Relaxed structures from a DFT study of a Si dangling bond (backed by three Si, a centre of the Pb family) near the interface of SiO2 on Si0.75Ge0.25(110) strained to Si

They can include metastable forms and reference structures, such as a clean host or a free molecule. Learned potentials proposed many of the starting structures, and made any amorphous part.

A periodic cell (Ge24H5O73Si128, charge -1), relaxed in r2SCAN:
230
Lattice="10.8886 0 0 0 11.5491 0 -0.1192 0.8476 31.2664" pbc="T T T"
Si 1.511 4.102 0.537
Si 1.498 0.329 0.616
Si 7.94 2.165 0.628
Si 7.973 6.084 0.624
Si 1.467 7.906 0.649
Si 2.866 6.043 0.675
Si 2.732 9.888 0.703
Si 6.637 0.22 0.848
Si 2.905 2.209 0.767
Si 6.69 4.139 0.831
Si 6.717 8.041 0.836
Si 8.08 9.941 0.8
Si 0.01 0.307 2.503
Si 9.499 2.206 2.452
Si 0.025 4.125 2.45
Si 9.5 6.029 2.459
Ge 0.021 7.955 2.568
Si 9.544 9.929 2.616
Si 4.032 6.052 2.709
Si 3.994 9.909 2.692
Si 5.353 0.253 2.778
Si 4.049 2.187 2.783
Ge 5.409 4.127 2.806
Ge 5.401 7.999 2.789
Si 1.243 0.274 4.541
Si 8.166 2.197 4.465
Si 1.288 4.162 4.488
Si 8.206 6.046 4.492
Si 6.788 0.293 4.616
Ge 2.619 2.203 4.644
Si 2.673 6.049 4.602
Si 1.303 7.947 4.61
Ge 2.65 9.905 4.635
Ge 8.19 9.907 4.6
Si 6.86 4.132 4.658
Si 6.828 7.949 4.669
Si 10.857 0.248 6.511
Ge 9.469 2.172 6.482
Ge -0.015 4.153 6.496
Si 4.083 6.044 6.507
Si 9.499 6.09 6.467
Si 5.463 0.26 6.562
Ge 4.079 2.21 6.593
Si 5.475 4.147 6.557
Si -0.021 7.982 6.551
Si 5.439 7.973 6.571
Si 4.085 9.901 6.564
Si 9.515 9.893 6.581
Ge 8.129 6.063 8.428
Ge 1.347 0.269 8.476
Si 6.792 0.268 8.496
Si 2.707 2.222 8.537
Si 8.129 2.192 8.472
Si 1.338 4.108 8.485
Si 6.776 4.104 8.498
Ge 2.722 6.051 8.479
Si 1.34 7.997 8.481
Si 6.752 8.006 8.527
Si 2.743 9.876 8.505
Si 8.149 9.9 8.501
Si 9.491 2.189 10.4
Si -0.007 4.086 10.418
Si 4.08 6.085 10.439
Ge 9.546 6.062 10.409
Si 0.021 8.02 10.438
Si 9.515 9.901 10.42
Si -0.03 11.821 10.446
Si 4.013 2.204 10.475
Ge 5.422 4.125 10.468
Si 5.435 7.987 10.484
Si 4.04 9.865 10.475
Ge 5.411 11.819 10.456
Si 8.139 2.193 12.333
Si 2.69 2.187 12.413
Si 1.324 4.097 12.363
Si 6.783 4.093 12.427
Ge 8.14 6.049 12.399
Ge 2.681 6.063 12.364
Si 1.314 8.02 12.414
Si 6.751 7.992 12.443
Si 2.712 9.903 12.425
Ge 8.167 9.903 12.396
Si 1.348 11.81 12.368
Si 6.778 11.837 12.418
Si 4.04 2.171 14.344
Ge 9.526 2.215 14.267
Si 0.025 4.144 14.319
Si 5.427 4.06 14.347
Ge 4.104 6.06 14.346
Si 9.541 6.056 14.322
Si 5.422 11.837 14.343
Si -0.026 7.98 14.361
Si 5.424 8.034 14.398
Si 4.037 9.927 14.397
Si 9.496 9.87 14.385
Ge 0.032 11.786 14.368
Si 1.49 4.067 16.17
Ge 8.068 6.044 16.196
Ge 8.19 2.19 16.276
Si 6.723 4.083 16.298
Si 2.726 6.028 16.278
Si 8.07 9.919 16.258
Si 6.732 11.83 16.296
Si 1.388 11.88 16.347
Si 2.862 2.171 16.378
Ge 1.312 7.973 16.368
Si 6.697 8.018 16.388
Si 2.711 9.928 16.383
Si 9.513 5.934 18.049
Si 0.193 4.194 18.069
Si 9.673 2.323 18.175
Si 5.381 3.991 18.243
Si 4.058 5.95 18.202
Si 9.409 9.979 18.162
Si 5.381 11.907 18.234
Si 10.658 7.976 18.253
Si -0.022 11.813 18.257
Si 5.275 7.94 18.352
Si 4.019 9.997 18.374
Si 3.908 2.183 18.503
O 8.644 2.742 19.399
O 8.59 5.493 19.352
O 0.999 4.366 19.514
O 8.508 10.127 19.544
O 6.409 11.768 19.538
O 6.376 4.068 19.583
O 3.105 5.977 19.554
O 0.832 11.57 19.647
O 6.101 7.682 19.788
O 3.109 10.232 19.752
Si 7.947 4.114 19.92
Si 1.912 5.344 20.427
Si 7.404 10.887 20.439
Si 0.285 7.93 20.532
Si 1.774 10.645 20.581
O 1.036 6.569 21.026
O 1.062 9.264 21.038
H 9.846 7.949 21.179
Si 6.111 8.209 21.306
O 6.643 9.736 21.299
O 8.248 4.133 21.491
O 8.083 11.902 21.506
O 2.497 4.522 21.683
O 4.633 8.23 21.993
O 1.991 11.461 21.957
O 6.987 7.233 22.289
O 3.127 2.109 22.615
O 4.965 4.006 22.582
Si 3.369 3.702 22.73
Si 8.73 4.607 22.931
Si 7.707 0.845 22.994
O 6.613 2.025 23.013
O 9.19 6.168 23.01
Si 2.105 0.983 23.154
O 9.98 3.73 23.437
Si 8.105 7.285 23.473
O 0.724 1.694 23.628
Si 6.096 3.43 23.601
Si 4.456 8.346 23.595
O 8.428 8.878 23.658
O 9.043 1.286 23.766
O 7.387 4.383 23.836
O 7.029 11.18 23.79
O 3.209 9.28 23.979
Si 10.225 2.3 24.159
O 4.136 6.872 24.213
O 5.825 8.939 24.247
O 2.946 4.077 24.266
Si 7.237 9.723 24.405
O 2.687 11.783 24.477
H 0.41 9.195 24.645
O 0.791 10.05 24.849
O 5.354 3.287 25.049
O 7.828 6.862 25.039
Si 2.39 10.268 24.967
Si 3.904 3.814 25.551
Si 3.62 6.707 25.742
O 10.139 2.547 25.772
O 2.015 6.973 25.838
O 7.597 9.93 25.971
O 10.296 7.165 26.111
O 9.078 4.894 26.329
O 4.008 5.245 26.317
Si 8.815 6.489 26.269
H 6.674 0.717 26.483
O 3.268 2.697 26.516
O 2.871 10.03 26.505
O 4.378 7.851 26.584
Si 9.474 3.448 26.938
Si 0.813 7.048 26.914
Si 6.774 10.899 26.991
O 5.314 10.28 27.2
Si 4.074 9.28 27.281
O 8.14 2.806 27.613
O 8.145 7.051 27.627
O 1.383 1.319 27.787
Si 2.659 2.292 27.94
O 0.889 5.768 27.874
O 1.017 8.312 27.887
O 10.485 3.595 28.201
O 7.487 10.896 28.445
O 9.875 12.043 28.545
O 2.183 3.639 28.715
O 9.69 9.44 28.707
O 3.748 1.495 28.84
Si 0.801 4.474 28.813
O 3.853 8.89 28.843
O 7.39 4.961 28.915
Si 7.465 3.362 28.979
Si 7.434 6.561 28.984
Si 0.549 12.136 28.957
O 5.941 2.848 29.067
O 5.926 7.155 29.076
Si 0.365 9.193 29.054
O 1.121 10.626 29.124
Si 8.942 10.827 29.09
Si 4.77 7.997 29.844
Si 4.811 2.074 29.911
O 8.317 2.919 30.299
O 8.325 6.991 30.283
O 0.67 1.343 30.387
O 0.556 4.879 30.362
O 0.485 8.524 30.519
O 3.791 6.986 30.65
O 8.873 10.918 30.697
O 5.527 0.913 30.778
H 3.557 10.753 30.829
O 4.008 3.061 30.91
O 5.519 9.011 30.854
H 5.597 5.033 30.98

A periodic cell (Ge24H5O73Si128, net moment 1 μB), relaxed in r2SCAN:
230
Lattice="10.8886 0 0 0 11.5491 0 -0.1192 0.8476 31.2664" pbc="T T T"
Si 1.511 4.102 0.542
Si 1.494 0.328 0.615
Si 7.935 2.164 0.629
Si 7.969 6.083 0.629
Si 2.864 6.043 0.676
Si 1.465 7.905 0.65
Si 2.728 9.887 0.701
Si 6.635 0.219 0.848
Si 2.902 2.208 0.768
Si 6.686 4.139 0.833
Si 6.714 8.04 0.839
Si 8.078 9.94 0.802
Si 0.006 0.308 2.502
Si 9.497 2.206 2.452
Si 0.021 4.125 2.452
Si 9.497 6.029 2.462
Ge 0.018 7.955 2.568
Si 9.542 9.929 2.618
Si 4.03 6.052 2.709
Si 3.99 9.91 2.69
Si 5.35 0.252 2.778
Si 4.047 2.185 2.783
Ge 5.404 4.127 2.806
Ge 5.397 7.999 2.79
Si 1.239 0.274 4.539
Si 8.162 2.197 4.462
Si 1.286 4.163 4.487
Si 8.201 6.047 4.491
Si 6.785 0.293 4.614
Ge 2.614 2.203 4.641
Si 2.669 6.05 4.6
Si 1.3 7.947 4.608
Ge 2.645 9.905 4.632
Ge 8.185 9.907 4.598
Si 6.857 4.132 4.656
Si 6.825 7.95 4.668
Si 10.851 0.248 6.506
Ge 9.466 2.173 6.478
Ge -0.02 4.153 6.491
Si 4.08 6.045 6.502
Si 9.497 6.09 6.463
Si -0.026 7.982 6.548
Si 5.458 0.26 6.557
Ge 4.076 2.211 6.587
Si 5.47 4.147 6.553
Si 5.434 7.974 6.567
Si 4.081 9.902 6.56
Si 9.512 9.893 6.577
Ge 8.123 6.065 8.421
Ge 1.344 0.27 8.469
Si 6.79 0.268 8.488
Si 2.701 2.223 8.527
Si 8.125 2.192 8.466
Si 1.333 4.109 8.477
Si 6.774 4.105 8.491
Ge 2.716 6.052 8.472
Si 1.337 7.998 8.476
Si 6.748 8.008 8.522
Si 2.737 9.877 8.499
Si 8.145 9.9 8.495
Si 9.487 2.189 10.394
Si -0.013 4.088 10.408
Si 4.075 6.087 10.429
Ge 9.541 6.064 10.398
Si 0.016 8.021 10.432
Si 9.511 9.902 10.413
Si -0.035 11.822 10.437
Ge 5.406 11.817 10.445
Si 4.012 2.204 10.46
Ge 5.417 4.127 10.459
Si 5.429 7.989 10.478
Si 4.035 9.866 10.469
Si 8.132 2.194 12.325
Si 1.318 4.103 12.35
Si 2.679 2.189 12.388
Si 6.78 4.096 12.416
Ge 2.677 6.065 12.354
Ge 8.135 6.054 12.386
Si 1.309 8.022 12.407
Si 6.744 7.994 12.436
Si 2.708 9.902 12.419
Ge 8.162 9.901 12.388
Si 1.343 11.808 12.359
Si 6.774 11.836 12.405
Si 4.052 2.174 14.299
Ge 9.518 2.218 14.259
Si 5.423 4.073 14.338
Si 0.009 4.152 14.298
Ge 4.099 6.068 14.335
Si 9.533 6.065 14.309
Si 5.416 11.829 14.329
Si -0.026 7.982 14.355
Si 5.428 8.034 14.397
Si 4.032 9.921 14.392
Si 9.488 9.868 14.375
Ge 0.017 11.784 14.351
Si 1.456 4.1 16.158
Ge 8.085 6.055 16.202
Si 2.777 2.168 16.269
Ge 8.199 2.194 16.282
Si 6.741 4.094 16.273
Si 2.727 6.036 16.268
Si 8.083 9.909 16.264
Si 1.352 11.849 16.342
Si 6.755 11.828 16.261
Ge 1.306 7.974 16.367
Si 6.697 8.019 16.39
Si 2.711 9.923 16.382
Si 0.193 4.193 18.079
Si 9.521 5.94 18.064
Si 4.145 2.184 18.169
Si 9.668 2.326 18.191
Si 5.438 4.115 18.249
Si 4.03 5.996 18.21
Si 9.412 9.971 18.177
Si 5.446 11.794 18.225
Si 10.666 7.975 18.258
Si -0.031 11.812 18.272
Si 5.294 7.945 18.368
Si 4 9.969 18.388
O 8.628 2.754 19.401
O 8.599 5.507 19.368
O 1.056 4.334 19.496
O 6.436 11.74 19.541
O 6.383 4.108 19.606
O 3.095 6.009 19.566
O 8.523 10.105 19.566
O 0.862 11.584 19.638
O 6.106 7.676 19.8
O 3.125 10.254 19.769
Si 7.962 4.131 19.948
Si 1.914 5.343 20.437
Si 0.276 7.925 20.541
Si 7.426 10.866 20.47
Si 1.776 10.645 20.594
O 1.003 6.545 21.02
O 1.072 9.255 21.022
H 9.838 7.959 21.186
Si 6.113 8.194 21.328
O 6.645 9.723 21.31
O 8.267 4.135 21.509
O 8.092 11.898 21.519
O 2.521 4.522 21.675
O 4.631 8.219 21.999
O 1.983 11.465 21.961
O 6.994 7.22 22.298
O 3.121 2.109 22.592
O 4.973 3.996 22.586
Si 3.378 3.699 22.742
Si 7.716 0.842 23.013
O 6.625 2.025 23.016
Si 8.74 4.608 22.958
O 9.198 6.17 23.023
Si 2.108 0.987 23.163
O 9.988 3.727 23.453
Si 8.109 7.283 23.49
O 0.731 1.699 23.638
Si 6.102 3.425 23.615
Si 4.451 8.342 23.607
O 8.425 8.877 23.662
O 9.054 1.281 23.776
O 7.39 4.381 23.848
O 7.03 11.175 23.794
O 3.208 9.283 23.98
Si 10.232 2.297 24.179
O 4.13 6.867 24.217
O 5.826 8.933 24.245
O 2.948 4.065 24.271
Si 7.235 9.72 24.416
O 2.703 11.784 24.474
H 0.369 9.226 24.83
O 0.791 10.087 24.828
Si 2.391 10.271 24.973
O 5.353 3.278 25.055
O 7.83 6.86 25.051
Si 3.905 3.808 25.564
O 10.142 2.544 25.787
Si 3.62 6.705 25.751
O 2.016 6.969 25.849
O 7.594 9.926 25.979
O 10.299 7.171 26.116
O 9.089 4.894 26.333
O 4.011 5.241 26.32
Si 8.821 6.488 26.282
H 6.684 0.717 26.49
O 3.264 2.692 26.523
O 2.864 10.021 26.508
O 4.383 7.852 26.584
Si 0.814 7.044 26.925
Si 9.474 3.448 26.951
Si 6.772 10.899 27
O 5.306 10.288 27.193
Si 4.074 9.279 27.285
O 8.134 2.809 27.614
O 8.151 7.05 27.637
O 1.377 1.317 27.791
Si 2.653 2.288 27.949
O 0.881 5.764 27.882
O 1.017 8.313 27.891
O 10.48 3.591 28.216
O 7.48 10.887 28.455
O 9.867 12.04 28.548
O 2.18 3.637 28.721
O 9.687 9.437 28.709
O 3.743 1.491 28.846
Si 0.797 4.47 28.824
O 3.853 8.89 28.845
O 7.385 4.961 28.92
Si 7.458 3.362 28.982
Si 7.433 6.56 28.992
Si 0.541 12.135 28.96
O 5.935 2.846 29.068
O 5.927 7.157 29.079
Si 0.362 9.192 29.059
O 1.116 10.626 29.129
Si 8.938 10.822 29.095
Si 4.769 7.997 29.847
Si 4.807 2.071 29.914
O 8.311 2.917 30.301
O 8.324 6.989 30.291
O 0.662 1.344 30.39
O 0.553 4.879 30.37
O 0.481 8.521 30.523
O 3.788 6.985 30.652
O 8.873 10.913 30.703
O 5.524 0.911 30.781
H 3.556 10.752 30.83
O 4.006 3.06 30.915
O 5.515 9.011 30.86
H 5.591 5.035 30.983

A periodic cell (Ge24H5O73Si128, charge +1), relaxed in r2SCAN:
230
Lattice="10.8886 0 0 0 11.5491 0 -0.1192 0.8476 31.2664" pbc="T T T"
Si 1.506 4.106 0.543
Si 1.488 0.331 0.613
Si 7.927 2.166 0.629
Si 7.962 6.084 0.631
Si 1.46 7.908 0.65
Si 2.859 6.047 0.675
Si 2.721 9.89 0.699
Si 6.629 0.22 0.849
Si 2.895 2.21 0.767
Si 6.678 4.141 0.831
Si 6.709 8.042 0.84
Si 8.072 9.941 0.803
Si 0 0.311 2.501
Si 9.491 2.21 2.45
Si 0.014 4.128 2.451
Si 9.492 6.032 2.462
Ge 0.011 7.959 2.568
Si 9.537 9.932 2.617
Si 4.025 6.056 2.709
Si 3.983 9.913 2.688
Si 5.342 0.255 2.779
Si 4.041 2.188 2.782
Ge 5.397 4.129 2.804
Ge 5.389 8.003 2.79
Si 1.232 0.278 4.537
Si 8.155 2.2 4.459
Si 1.28 4.167 4.482
Si 8.194 6.051 4.488
Si 6.78 0.296 4.611
Ge 2.606 2.206 4.637
Si 2.662 6.054 4.598
Si 1.294 7.951 4.605
Ge 2.637 9.909 4.63
Ge 8.179 9.911 4.596
Si 6.851 4.136 4.651
Si 6.819 7.955 4.665
Si 10.844 0.251 6.504
Ge 9.461 2.177 6.472
Si 5.462 4.151 6.547
Ge 10.861 4.157 6.485
Si 4.075 6.05 6.497
Si 9.492 6.095 6.457
Si 10.856 7.987 6.545
Si 5.451 0.264 6.553
Ge 4.071 2.214 6.579
Si 5.426 7.979 6.563
Si 4.074 9.906 6.556
Si 9.506 9.896 6.573
Ge 8.116 6.069 8.414
Ge 1.339 0.274 8.463
Si 6.786 0.272 8.481
Si 2.695 2.227 8.519
Si 8.12 2.196 8.462
Si 1.328 4.114 8.468
Si 6.77 4.11 8.482
Ge 2.71 6.056 8.465
Si 1.332 8.003 8.47
Si 6.742 8.013 8.516
Si 2.732 9.88 8.496
Si 8.14 9.903 8.491
Si 4.012 2.207 10.446
Si 9.484 2.192 10.386
Si -0.021 4.092 10.397
Ge 5.41 4.131 10.45
Si 4.068 6.094 10.421
Ge 9.538 6.069 10.386
Si 0.013 8.023 10.427
Si 9.508 9.905 10.407
Si -0.04 11.823 10.432
Ge 5.402 11.818 10.437
Si 5.427 7.991 10.474
Si 4.031 9.867 10.465
Si 8.13 2.195 12.32
Si 1.311 4.109 12.336
Ge 2.672 6.068 12.348
Si 2.667 2.191 12.369
Si 6.783 4.102 12.398
Ge 8.137 6.058 12.378
Si 1.299 8.029 12.407
Si 6.743 7.996 12.432
Si 2.706 9.902 12.418
Ge 8.162 9.9 12.385
Si 1.337 11.806 12.352
Si 6.773 11.838 12.391
Si 4.067 2.178 14.255
Ge 9.519 2.222 14.25
Si 5.426 4.08 14.321
Si 0.009 4.154 14.287
Ge 4.097 6.075 14.326
Si 9.53 6.067 14.302
Ge 0.016 11.783 14.348
Si 5.411 11.821 14.315
Si -0.03 7.984 14.362
Si 5.434 8.033 14.397
Si 4.029 9.915 14.392
Si 9.475 9.879 14.381
Si 2.755 2.162 16.223
Si 1.449 4.114 16.151
Si 6.757 4.089 16.244
Ge 8.094 6.061 16.209
Si 6.756 11.852 16.237
Ge 8.219 2.196 16.29
Si 2.732 6.035 16.261
Si 8.08 9.909 16.285
Si 1.347 11.83 16.344
Ge 1.303 7.974 16.373
Si 6.696 8.02 16.396
Si 2.717 9.917 16.384
Si 4.333 2.179 17.92
Si 0.205 4.187 18.085
Si 9.529 5.936 18.073
Si 9.678 2.322 18.206
Si 4.017 6.013 18.214
Si 9.418 9.97 18.192
Si 5.474 11.739 18.242
Si 5.469 4.155 18.257
Si 10.671 7.971 18.264
Si -0.022 11.809 18.283
Si 5.31 7.94 18.385
Si 3.989 9.944 18.403
O 8.636 2.75 19.409
O 8.609 5.501 19.374
O 1.093 4.317 19.483
O 6.471 11.728 19.535
O 6.399 4.106 19.609
O 3.104 6.012 19.574
O 8.547 10.095 19.589
O 0.887 11.581 19.634
O 6.114 7.663 19.81
O 3.141 10.257 19.785
Si 7.981 4.128 19.967
Si 1.923 5.335 20.446
Si 7.447 10.855 20.494
Si 0.274 7.918 20.553
Si 1.784 10.641 20.611
O 0.994 6.529 21.01
O 1.083 9.245 21.015
H 9.837 7.959 21.193
Si 6.117 8.183 21.345
O 6.643 9.716 21.307
O 8.279 4.134 21.522
O 8.1 11.897 21.532
O 2.537 4.518 21.677
O 4.633 8.207 22.003
O 1.982 11.463 21.969
O 7.006 7.21 22.3
O 3.121 2.106 22.582
O 4.981 3.987 22.591
Si 3.386 3.692 22.754
Si 7.722 0.838 23.033
O 6.636 2.024 23.026
Si 8.747 4.606 22.979
O 9.206 6.167 23.032
Si 2.112 0.987 23.175
O 9.992 3.719 23.463
Si 8.116 7.28 23.503
O 0.737 1.698 23.647
Si 6.106 3.421 23.63
Si 4.45 8.336 23.615
O 8.428 8.875 23.665
O 9.064 1.27 23.79
O 7.029 11.166 23.794
O 7.392 4.382 23.856
O 3.214 9.287 23.978
Si 10.238 2.292 24.197
O 4.124 6.863 24.221
O 5.833 8.921 24.24
O 2.951 4.057 24.277
Si 7.237 9.713 24.425
O 2.716 11.783 24.477
O 0.794 10.101 24.809
H 0.353 9.253 24.893
Si 2.393 10.271 24.976
O 5.353 3.275 25.064
O 7.831 6.858 25.059
Si 3.904 3.804 25.577
O 10.145 2.54 25.8
Si 3.618 6.704 25.759
O 2.015 6.97 25.855
O 7.593 9.922 25.986
O 10.299 7.174 26.119
O 9.092 4.892 26.335
O 4.01 5.24 26.326
Si 8.823 6.486 26.291
H 6.692 0.717 26.491
O 3.26 2.689 26.53
O 2.855 10.013 26.51
O 4.386 7.854 26.582
Si 0.813 7.043 26.931
Si 9.472 3.447 26.961
Si 6.768 10.9 27.005
O 5.298 10.296 27.182
Si 4.072 9.28 27.286
O 8.128 2.811 27.616
O 8.151 7.048 27.643
O 1.369 1.316 27.793
O 0.879 5.76 27.883
O 1.013 8.312 27.898
Si 2.646 2.286 27.956
O 10.473 3.59 28.227
O 7.469 10.882 28.462
O 9.858 12.039 28.549
O 2.174 3.634 28.728
O 9.68 9.436 28.71
Si 0.793 4.47 28.829
O 3.853 8.892 28.846
O 3.734 1.487 28.854
O 7.378 4.961 28.926
Si 7.451 3.362 28.984
Si 7.43 6.56 28.997
Si 0.531 12.134 28.962
O 5.928 2.845 29.069
O 5.925 7.161 29.083
Si 0.354 9.192 29.063
O 1.107 10.627 29.135
Si 8.93 10.82 29.097
Si 4.766 7.998 29.849
Si 4.801 2.071 29.917
O 8.304 2.917 30.304
O 8.321 6.989 30.296
O 0.652 1.346 30.391
O 0.548 4.884 30.375
O 0.471 8.522 30.528
O 3.784 6.988 30.654
O 8.869 10.912 30.706
O 5.518 0.911 30.785
H 3.555 10.754 30.833
O 4.003 3.061 30.919
O 5.508 9.014 30.865
H 5.581 5.038 30.985

A periodic cell (Ge24H5O73Si128, charge +1), relaxed in HSE06:
230
Lattice="10.8886 0 0 0 11.5491 0 -0.1192 0.8476 31.2664" pbc="T T T"
Si 1.496 0.325 0.64
Si 1.51 4.099 0.558
Si 7.961 6.083 0.643
Si 7.931 2.169 0.654
Si 2.86 6.043 0.684
Si 1.465 7.905 0.666
Si 2.726 9.885 0.725
Si 2.9 2.207 0.788
Si 8.062 9.942 0.813
Si 6.627 0.225 0.868
Si 6.681 4.14 0.852
Si 6.707 8.039 0.853
Si -0.001 0.309 2.516
Si 9.494 2.208 2.468
Si 0.014 4.127 2.461
Si 9.492 6.028 2.472
Ge 0.01 7.955 2.579
Si 9.537 9.931 2.621
Si 4.024 6.052 2.719
Si 3.986 9.911 2.709
Si 5.343 0.252 2.795
Si 4.048 2.185 2.798
Ge 5.4 4.13 2.824
Ge 5.389 7.999 2.804
Si 1.23 0.274 4.546
Si 8.156 2.198 4.468
Si 1.28 4.168 4.488
Si 8.198 6.049 4.496
Si 6.783 0.295 4.621
Ge 2.604 2.204 4.646
Si 2.662 6.053 4.605
Si 1.295 7.947 4.615
Ge 2.637 9.908 4.645
Ge 8.181 9.909 4.601
Si 6.858 4.135 4.666
Si 6.824 7.949 4.676
Si 10.844 0.247 6.509
Ge 9.462 2.174 6.479
Ge 10.862 4.156 6.49
Si 4.079 6.048 6.499
Si 9.495 6.096 6.461
Si 5.454 0.261 6.559
Ge 4.074 2.213 6.584
Si 5.466 4.15 6.553
Si 5.428 7.977 6.569
Si 10.858 7.986 6.55
Si 4.081 9.904 6.564
Si 9.508 9.893 6.578
Ge 8.116 6.07 8.413
Ge 1.343 0.271 8.465
Si 6.79 0.27 8.482
Si 2.696 2.227 8.52
Si 8.119 2.194 8.463
Si 1.331 4.112 8.472
Si 6.771 4.107 8.485
Ge 2.712 6.056 8.464
Si 1.335 8.003 8.471
Si 6.742 8.014 8.519
Si 2.736 9.877 8.498
Si 8.14 9.902 8.491
Si 4.011 2.206 10.445
Si 9.485 2.191 10.384
Si -0.02 4.09 10.395
Ge 5.41 4.131 10.447
Si 4.072 6.095 10.419
Ge 9.543 6.07 10.383
Si 0.016 8.027 10.423
Si 9.51 9.904 10.402
Ge 5.4 11.817 10.432
Si 10.848 11.823 10.427
Si 5.428 7.992 10.474
Si 4.032 9.863 10.464
Si 8.13 2.196 12.311
Si 1.312 4.11 12.331
Ge 2.67 6.073 12.34
Si 1.339 11.803 12.343
Si 2.66 2.191 12.358
Si 6.785 4.101 12.393
Ge 8.137 6.06 12.371
Si 1.299 8.032 12.401
Si 6.744 7.997 12.428
Si 2.706 9.902 12.41
Ge 8.163 9.902 12.378
Si 6.776 11.839 12.384
Si 4.067 2.178 14.236
Ge 9.524 2.223 14.237
Si 5.42 4.081 14.304
Si 0.011 4.159 14.279
Ge 4.098 6.078 14.317
Si 9.532 6.07 14.294
Ge 0.017 11.782 14.336
Si 5.409 11.823 14.298
Si -0.03 7.987 14.353
Si 5.433 8.039 14.389
Si 4.03 9.917 14.38
Si 9.474 9.875 14.375
Si 1.452 4.121 16.141
Si 2.747 2.164 16.189
Si 6.755 4.087 16.219
Ge 8.088 6.069 16.194
Si 6.755 11.856 16.216
Ge 8.222 2.2 16.273
Si 2.734 6.041 16.253
Si 8.075 9.912 16.273
Si 1.349 11.828 16.33
Ge 1.298 7.976 16.366
Si 6.688 8.027 16.391
Si 2.717 9.918 16.368
Si 4.382 2.18 17.835
Si 0.206 4.192 18.071
Si 9.525 5.935 18.055
Si 9.683 2.327 18.186
Si 5.483 4.167 18.234
Si 4.018 6.011 18.203
Si 9.413 9.98 18.178
Si 5.48 11.728 18.223
Si 10.656 7.974 18.251
Si -0.021 11.815 18.263
Si 5.302 7.944 18.383
Si 3.978 9.949 18.388
O 8.651 2.748 19.396
O 8.608 5.492 19.352
O 1.088 4.322 19.469
O 6.458 11.724 19.524
O 6.409 4.09 19.58
O 3.119 5.98 19.566
O 8.549 10.122 19.574
O 0.882 11.595 19.615
O 6.096 7.673 19.809
O 3.135 10.286 19.764
Si 7.988 4.12 19.948
Si 1.923 5.331 20.434
Si 0.278 7.923 20.534
Si 7.443 10.862 20.483
Si 1.776 10.655 20.59
O 1.011 6.541 20.981
O 1.085 9.253 20.976
H 9.854 7.957 21.198
Si 6.117 8.19 21.344
O 6.651 9.716 21.29
O 8.277 4.132 21.502
O 8.081 11.907 21.524
O 2.516 4.516 21.673
O 4.639 8.22 22.009
O 1.954 11.466 21.955
O 7.006 7.22 22.298
O 3.078 2.105 22.568
O 4.954 3.963 22.578
Si 3.36 3.684 22.748
Si 7.705 0.832 23.029
O 6.618 2.014 23.026
Si 8.726 4.601 22.964
O 9.188 6.158 23.02
Si 2.079 0.984 23.166
O 9.959 3.708 23.462
Si 8.112 7.276 23.504
O 0.705 1.69 23.643
Si 6.084 3.413 23.616
Si 4.454 8.343 23.619
O 8.428 8.867 23.667
O 9.04 1.263 23.793
O 7.361 4.385 23.823
O 7.018 11.152 23.779
O 3.232 9.308 23.979
Si 10.211 2.286 24.198
O 4.102 6.876 24.22
O 5.841 8.907 24.245
O 2.939 4.047 24.272
Si 7.239 9.708 24.422
O 2.694 11.789 24.464
O 0.808 10.084 24.82
H 0.375 9.237 24.924
Si 2.402 10.277 24.978
O 5.339 3.273 25.052
O 7.843 6.851 25.06
Si 3.895 3.803 25.569
O 10.122 2.539 25.799
Si 3.607 6.706 25.758
O 2.006 6.963 25.872
O 7.601 9.934 25.974
O 10.297 7.157 26.144
O 9.076 4.885 26.343
O 4.006 5.24 26.307
Si 8.819 6.479 26.303
O 3.256 2.694 26.53
O 2.881 10.025 26.506
H 6.677 12.266 26.483
O 4.377 7.85 26.582
Si 9.469 3.447 26.97
Si 0.811 7.043 26.953
Si 6.778 10.901 27
O 5.32 10.277 27.191
Si 4.084 9.276 27.288
O 8.139 2.812 27.648
O 8.14 7.039 27.65
O 1.387 1.315 27.821
O 0.888 5.779 27.923
O 1.008 8.324 27.901
Si 2.657 2.293 27.963
O 10.49 3.602 28.216
O 7.495 10.896 28.444
O 9.88 12.039 28.576
O 2.183 3.643 28.725
O 9.691 9.443 28.736
Si 0.802 4.472 28.84
O 3.868 8.887 28.846
O 3.757 1.509 28.853
O 7.387 4.961 28.947
Si 7.464 3.366 29.013
Si 7.429 6.557 29.011
Si 0.551 12.131 28.987
O 5.943 2.853 29.103
O 5.924 7.149 29.097
Si 0.363 9.196 29.078
Si 8.94 10.827 29.108
O 1.121 10.624 29.154
Si 4.807 2.082 29.935
Si 4.768 7.993 29.858
O 8.314 2.928 30.333
O 8.314 6.989 30.31
O 0.671 1.334 30.417
O 0.559 4.862 30.389
O 0.488 8.524 30.539
O 3.78 6.992 30.663
O 8.843 10.917 30.711
O 5.515 0.923 30.808
O 3.996 3.061 30.932
O 5.511 9.001 30.875
H 3.561 10.751 30.862
H 5.582 5.032 31.008
